Relaxed structures from a DFT study of CF3CCHC(CF2)O adsorbed on Al-terminated θ-CuAl2(001)

They can include metastable forms and reference structures, such as a clean host or a free molecule. Learned potentials proposed many of the starting structures, and made any amorphous part.

A slab (Al80C5Cu30F5HO), relaxed in rev-vdW-DF2 with the first 60 atoms held:
122
Lattice="13.5152 0 0 0 13.5152 0 0 0 25" pbc="T T F"
Al 2.275 0.068 6
Al 5.474 0.428 6
Al 13.447 2.275 6
Al 3.131 2.635 6
Al 7.681 2.771 6
Al 10.88 3.131 6
Al 5.338 4.978 6
Al 8.537 5.338 6
Al 13.087 5.474 6
Al 2.771 5.834 6
Al 10.744 7.681 6
Al 0.428 8.041 6
Al 4.978 8.177 6
Al 8.177 8.537 6
Al 2.635 10.384 6
Al 5.834 10.744 6
Al 10.384 10.88 6
Al 0.068 11.24 6
Al 8.041 13.087 6
Al 11.24 13.447 6
Cu 0 0 7.218
Cu 9.461 1.352 7.218
Cu 5.406 2.703 7.218
Cu 1.352 4.055 7.218
Cu 10.812 5.406 7.218
Cu 6.758 6.758 7.218
Cu 2.703 8.109 7.218
Cu 12.164 9.461 7.218
Cu 8.109 10.812 7.218
Cu 4.055 12.164 7.218
Al 3.987 0.924 8.435
Al 7.186 1.284 8.435
Al 11.736 1.419 8.435
Al 1.419 1.779 8.435
Al 9.393 3.627 8.435
Al 12.591 3.987 8.435
Al 3.627 4.122 8.435
Al 6.826 4.482 8.435
Al 1.284 6.33 8.435
Al 4.482 6.69 8.435
Al 9.033 6.826 8.435
Al 12.232 7.186 8.435
Al 6.69 9.033 8.435
Al 9.889 9.393 8.435
Al 0.924 9.529 8.435
Al 4.122 9.889 8.435
Al 12.096 11.736 8.435
Al 1.779 12.096 8.435
Al 6.33 12.232 8.435
Al 9.529 12.591 8.435
Cu 0 0 9.653
Cu 9.461 1.352 9.653
Cu 5.406 2.703 9.653
Cu 1.352 4.055 9.653
Cu 10.812 5.406 9.653
Cu 6.758 6.758 9.653
Cu 2.703 8.109 9.653
Cu 12.164 9.461 9.653
Cu 8.109 10.812 9.653
Cu 4.055 12.164 9.653
Al 2.304 0.106 10.794
Al 5.483 0.418 10.808
Al 13.445 2.286 10.834
Al 7.667 2.772 10.833
Al 10.886 3.132 10.834
Al 5.315 5.003 10.785
Al 8.522 5.302 10.78
Al 13.094 5.474 10.817
Al 2.793 5.841 10.79
Al 10.674 7.695 10.822
Al 0.418 8.001 10.793
Al 2.642 10.381 10.787
Al 10.385 10.899 10.814
Al 0.092 11.235 10.814
Al 8.005 13.094 10.803
Al 11.225 13.437 10.815
Al 3.15 2.66 10.873
Al 4.973 8.196 10.907
Al 8.097 8.557 10.879
Al 5.826 10.711 10.908
Cu 13.507 0.008 12.13
Cu 9.442 1.373 12.129
Cu 1.392 4.05 12.149
Cu 10.8 5.41 12.135
Cu 6.752 6.766 12.062
Cu 2.706 8.099 12.109
Cu 12.127 9.455 12.14
Cu 8.121 10.813 12.077
Cu 4.083 12.13 12.132
Cu 5.396 2.729 12.151
Al 4.028 0.89 13.133
Al 7.13 1.155 13.071
Al 11.736 1.482 13.084
Al 1.538 1.733 13.075
Al 9.261 3.677 13.071
Al 12.599 3.958 13.097
Al 3.737 4.457 13.054
Al 6.782 4.557 13.124
Al 1.31 6.32 13.118
Al 8.99 6.826 13.091
Al 12.322 7.146 13.064
Al 9.827 9.327 13.1
Al 0.869 9.557 13.051
Al 11.992 11.772 13.077
Al 1.752 12.104 13.065
Al 9.502 12.611 13.103
Al 6.352 12.168 13.25
Al 4.622 6.992 13.415
Al 3.556 10.029 13.372
Al 6.863 9.177 13.541
O 6.432 10.869 14.594
C 5.433 8.301 14.746
C 4.529 9.509 15.089
C 5.34 10.698 15.441
F 6.735 6.535 15.711
H 3.773 9.279 15.858
C 5.98 7.663 15.977
C 5.097 11.606 16.393
F 5.835 12.698 16.615
F 6.808 8.478 16.718
F 5.009 7.25 16.854
F 4.07 11.534 17.242

A slab (Al80C5Cu30F5HO), relaxed in rev-vdW-DF2 with the first 60 atoms held:
122
Lattice="13.5152 0 0 0 13.5152 0 0 0 25" pbc="T T F"
Al 2.275 0.068 6
Al 5.474 0.428 6
Al 13.447 2.275 6
Al 3.131 2.635 6
Al 7.681 2.771 6
Al 10.88 3.131 6
Al 5.338 4.978 6
Al 8.537 5.338 6
Al 13.087 5.474 6
Al 2.771 5.834 6
Al 10.744 7.681 6
Al 0.428 8.041 6
Al 4.978 8.177 6
Al 8.177 8.537 6
Al 2.635 10.384 6
Al 5.834 10.744 6
Al 10.384 10.88 6
Al 0.068 11.24 6
Al 8.041 13.087 6
Al 11.24 13.447 6
Cu 0 0 7.218
Cu 9.461 1.352 7.218
Cu 5.406 2.703 7.218
Cu 1.352 4.055 7.218
Cu 10.812 5.406 7.218
Cu 6.758 6.758 7.218
Cu 2.703 8.109 7.218
Cu 12.164 9.461 7.218
Cu 8.109 10.812 7.218
Cu 4.055 12.164 7.218
Al 3.987 0.924 8.435
Al 7.186 1.284 8.435
Al 11.736 1.419 8.435
Al 1.419 1.779 8.435
Al 9.393 3.627 8.435
Al 12.591 3.987 8.435
Al 3.627 4.122 8.435
Al 6.826 4.482 8.435
Al 1.284 6.33 8.435
Al 4.482 6.69 8.435
Al 9.033 6.826 8.435
Al 12.232 7.186 8.435
Al 6.69 9.033 8.435
Al 9.889 9.393 8.435
Al 0.924 9.529 8.435
Al 4.122 9.889 8.435
Al 12.096 11.736 8.435
Al 1.779 12.096 8.435
Al 6.33 12.232 8.435
Al 9.529 12.591 8.435
Cu 0 0 9.653
Cu 9.461 1.352 9.653
Cu 5.406 2.703 9.653
Cu 1.352 4.055 9.653
Cu 10.812 5.406 9.653
Cu 6.758 6.758 9.653
Cu 2.703 8.109 9.653
Cu 12.164 9.461 9.653
Cu 8.109 10.812 9.653
Cu 4.055 12.164 9.653
Al 2.282 0.097 10.799
Al 5.488 0.426 10.813
Al 13.448 2.275 10.822
Al 7.682 2.793 10.817
Al 10.908 3.12 10.816
Al 5.311 5.006 10.786
Al 8.524 5.337 10.826
Al 13.114 5.506 10.782
Al 2.784 5.856 10.811
Al 10.746 7.687 10.838
Al 0.452 8.051 10.839
Al 4.975 8.174 10.837
Al 8.182 8.534 10.828
Al 2.601 10.397 10.841
Al 5.817 10.709 10.784
Al 10.399 10.886 10.809
Al 8.028 13.09 10.823
Al 11.243 13.416 10.806
Al 3.131 2.662 10.872
Al 0.086 11.217 10.862
Cu 2.729 8.141 12.01
Cu 9.458 1.344 12.126
Cu 5.388 2.727 12.145
Cu 10.81 5.395 12.129
Cu 8.113 10.816 12.124
Cu 4.053 12.158 12.105
Cu 0.016 13.47 12.142
Cu 1.382 4.104 12.174
Cu 6.724 6.779 12.154
Cu 12.19 9.445 12.155
Al 3.739 4.421 13.045
Al 12.399 7.046 13.02
Al 3.936 0.928 13.088
Al 7.15 1.219 13.075
Al 11.755 1.437 13.082
Al 1.45 1.765 13.102
Al 9.319 3.638 13.071
Al 12.594 3.932 13.08
Al 6.837 4.502 13.098
Al 9.048 6.892 13.088
Al 6.578 9.105 13.055
Al 9.887 9.376 13.101
Al 1.813 12.041 13.088
Al 6.325 12.238 13.091
Al 9.632 12.559 13.068
Al 4.074 9.923 13.172
Al 12.095 11.706 13.183
Al 1.486 6.399 13.307
Al 4.526 7.005 13.417
Al 0.81 9.156 13.373
C 1.56 10.638 14.548
O 1.662 7.883 14.758
C 2.818 9.926 15.044
C 2.742 8.519 15.208
F 12.898 11.544 15.157
C 3.924 7.652 15.424
H 3.541 10.45 15.684
C 0.697 11.065 15.658
F 4.917 8.31 16.127
F 3.6 6.518 16.152
F 1.127 12.128 16.384
F 0.344 10.117 16.554

A slab (Al80C5Cu30F5HO), relaxed in rev-vdW-DF2 with the first 60 atoms held:
122
Lattice="13.5152 0 0 0 13.5152 0 0 0 25" pbc="T T F"
Al 2.275 0.068 6
Al 5.474 0.428 6
Al 13.447 2.275 6
Al 3.131 2.635 6
Al 7.681 2.771 6
Al 10.88 3.131 6
Al 5.338 4.978 6
Al 8.537 5.338 6
Al 13.087 5.474 6
Al 2.771 5.834 6
Al 10.744 7.681 6
Al 0.428 8.041 6
Al 4.978 8.177 6
Al 8.177 8.537 6
Al 2.635 10.384 6
Al 5.834 10.744 6
Al 10.384 10.88 6
Al 0.068 11.24 6
Al 8.041 13.087 6
Al 11.24 13.447 6
Cu 0 0 7.218
Cu 9.461 1.352 7.218
Cu 5.406 2.703 7.218
Cu 1.352 4.055 7.218
Cu 10.812 5.406 7.218
Cu 6.758 6.758 7.218
Cu 2.703 8.109 7.218
Cu 12.164 9.461 7.218
Cu 8.109 10.812 7.218
Cu 4.055 12.164 7.218
Al 3.987 0.924 8.435
Al 7.186 1.284 8.435
Al 11.736 1.419 8.435
Al 1.419 1.779 8.435
Al 9.393 3.627 8.435
Al 12.591 3.987 8.435
Al 3.627 4.122 8.435
Al 6.826 4.482 8.435
Al 1.284 6.33 8.435
Al 4.482 6.69 8.435
Al 9.033 6.826 8.435
Al 12.232 7.186 8.435
Al 6.69 9.033 8.435
Al 9.889 9.393 8.435
Al 0.924 9.529 8.435
Al 4.122 9.889 8.435
Al 12.096 11.736 8.435
Al 1.779 12.096 8.435
Al 6.33 12.232 8.435
Al 9.529 12.591 8.435
Cu 0 0 9.653
Cu 9.461 1.352 9.653
Cu 5.406 2.703 9.653
Cu 1.352 4.055 9.653
Cu 10.812 5.406 9.653
Cu 6.758 6.758 9.653
Cu 2.703 8.109 9.653
Cu 12.164 9.461 9.653
Cu 8.109 10.812 9.653
Cu 4.055 12.164 9.653
Al 2.298 0.112 10.788
Al 5.488 0.416 10.806
Al 13.449 2.286 10.831
Al 7.666 2.762 10.837
Al 10.888 3.127 10.829
Al 5.319 5.001 10.777
Al 8.526 5.291 10.778
Al 13.1 5.479 10.818
Al 2.798 5.846 10.787
Al 10.706 7.688 10.82
Al 0.423 8.009 10.802
Al 8.155 8.539 10.812
Al 2.633 10.388 10.779
Al 10.37 10.893 10.823
Al 0.087 11.24 10.818
Al 8 13.08 10.802
Al 11.219 13.429 10.816
Al 3.148 2.663 10.876
Al 4.982 8.19 10.906
Al 5.818 10.715 10.934
Cu 6.77 6.74 12.046
Cu 13.503 0.008 12.131
Cu 9.439 1.357 12.129
Cu 5.392 2.734 12.147
Cu 10.809 5.399 12.135
Cu 2.725 8.106 12.116
Cu 12.14 9.462 12.144
Cu 8.068 10.79 12.127
Cu 4.079 12.163 12.114
Cu 1.405 4.063 12.154
Al 0.899 9.582 13.047
Al 4.016 0.906 13.127
Al 7.117 1.126 13.05
Al 11.732 1.479 13.081
Al 1.524 1.743 13.081
Al 9.269 3.662 13.07
Al 12.61 3.95 13.092
Al 3.759 4.495 13.055
Al 6.789 4.535 13.121
Al 1.301 6.34 13.109
Al 9.015 6.823 13.073
Al 12.313 7.152 13.075
Al 9.84 9.33 13.094
Al 11.972 11.78 13.074
Al 1.765 12.125 13.075
Al 9.469 12.595 13.116
Al 6.892 8.924 13.318
Al 3.622 10.059 13.326
Al 6.309 12.132 13.361
Al 4.663 7.034 13.451
C 5.507 8.424 14.73
O 6.226 11.303 14.923
C 4.532 9.569 15.066
C 5.139 10.829 15.581
F 6.881 6.712 15.698
H 3.73 9.227 15.743
C 6.09 7.819 15.966
C 4.622 11.535 16.605
F 6.89 8.665 16.686
F 5.139 7.376 16.849
F 5.091 12.712 17.027
F 3.584 11.137 17.349

A slab (Al80C5Cu30F5HO), relaxed in rev-vdW-DF2 with the first 60 atoms held:
122
Lattice="13.5152 0 0 0 13.5152 0 0 0 25" pbc="T T F"
Al 2.275 0.068 6
Al 5.474 0.428 6
Al 13.447 2.275 6
Al 3.131 2.635 6
Al 7.681 2.771 6
Al 10.88 3.131 6
Al 5.338 4.978 6
Al 8.537 5.338 6
Al 13.087 5.474 6
Al 2.771 5.834 6
Al 10.744 7.681 6
Al 0.428 8.041 6
Al 4.978 8.177 6
Al 8.177 8.537 6
Al 2.635 10.384 6
Al 5.834 10.744 6
Al 10.384 10.88 6
Al 0.068 11.24 6
Al 8.041 13.087 6
Al 11.24 13.447 6
Cu 0 0 7.218
Cu 9.461 1.352 7.218
Cu 5.406 2.703 7.218
Cu 1.352 4.055 7.218
Cu 10.812 5.406 7.218
Cu 6.758 6.758 7.218
Cu 2.703 8.109 7.218
Cu 12.164 9.461 7.218
Cu 8.109 10.812 7.218
Cu 4.055 12.164 7.218
Al 3.987 0.924 8.435
Al 7.186 1.284 8.435
Al 11.736 1.419 8.435
Al 1.419 1.779 8.435
Al 9.393 3.627 8.435
Al 12.591 3.987 8.435
Al 3.627 4.122 8.435
Al 6.826 4.482 8.435
Al 1.284 6.33 8.435
Al 4.482 6.69 8.435
Al 9.033 6.826 8.435
Al 12.232 7.186 8.435
Al 6.69 9.033 8.435
Al 9.889 9.393 8.435
Al 0.924 9.529 8.435
Al 4.122 9.889 8.435
Al 12.096 11.736 8.435
Al 1.779 12.096 8.435
Al 6.33 12.232 8.435
Al 9.529 12.591 8.435
Cu 0 0 9.653
Cu 9.461 1.352 9.653
Cu 5.406 2.703 9.653
Cu 1.352 4.055 9.653
Cu 10.812 5.406 9.653
Cu 6.758 6.758 9.653
Cu 2.703 8.109 9.653
Cu 12.164 9.461 9.653
Cu 8.109 10.812 9.653
Cu 4.055 12.164 9.653
Al 7.928 13.114 10.661
Al 2.286 0.077 10.817
Al 5.426 0.428 10.792
Al 13.415 2.265 10.772
Al 3.114 2.62 10.82
Al 7.676 2.784 10.844
Al 10.892 3.115 10.779
Al 5.322 4.974 10.816
Al 8.55 5.324 10.829
Al 2.775 5.827 10.826
Al 10.757 7.68 10.812
Al 0.411 8.036 10.826
Al 5.001 8.231 10.802
Al 8.246 8.514 10.774
Al 2.641 10.399 10.842
Al 0.078 11.237 10.816
Al 13.079 5.471 10.874
Al 5.854 10.789 10.877
Al 10.394 10.904 10.918
Al 11.234 13.451 10.897
Cu 8.13 10.756 12.036
Cu 9.455 1.401 12.089
Cu 1.299 4.05 12.149
Cu 6.778 6.732 12.111
Cu 2.713 8.119 12.14
Cu 0.002 13.508 12.087
Cu 5.409 2.684 12.15
Cu 10.845 5.371 12.151
Cu 12.125 9.496 12.168
Cu 4.156 12.173 12.23
Al 7.033 0.98 12.971
Al 12.459 3.587 13.045
Al 9.107 6.947 13.049
Al 9.211 12.721 12.965
Al 3.876 0.966 13.104
Al 1.372 1.769 13.111
Al 9.381 3.627 13.12
Al 3.612 4.154 13.091
Al 6.897 4.453 13.091
Al 1.195 6.372 13.085
Al 4.484 6.632 13.065
Al 12.219 7.209 13.134
Al 6.728 8.975 13.063
Al 0.932 9.588 13.099
Al 4.239 9.849 13.098
Al 1.789 12.075 13.091
Al 12.127 11.748 13.184
Al 9.876 9.454 13.355
Al 11.596 1.025 13.472
Al 6.514 11.859 13.58
C 11.254 12.848 14.697
O 9.615 10.294 14.946
C 9.778 12.675 15.026
C 9.088 11.457 15.206
H 9.267 0.023 15.472
C 7.579 11.486 15.451
F 13.399 13.114 15.72
F 7.194 10.293 16.044
C 12.066 12.856 15.956
F 7.267 12.496 16.353
F 12.033 11.674 16.644
F 11.657 0.297 16.849
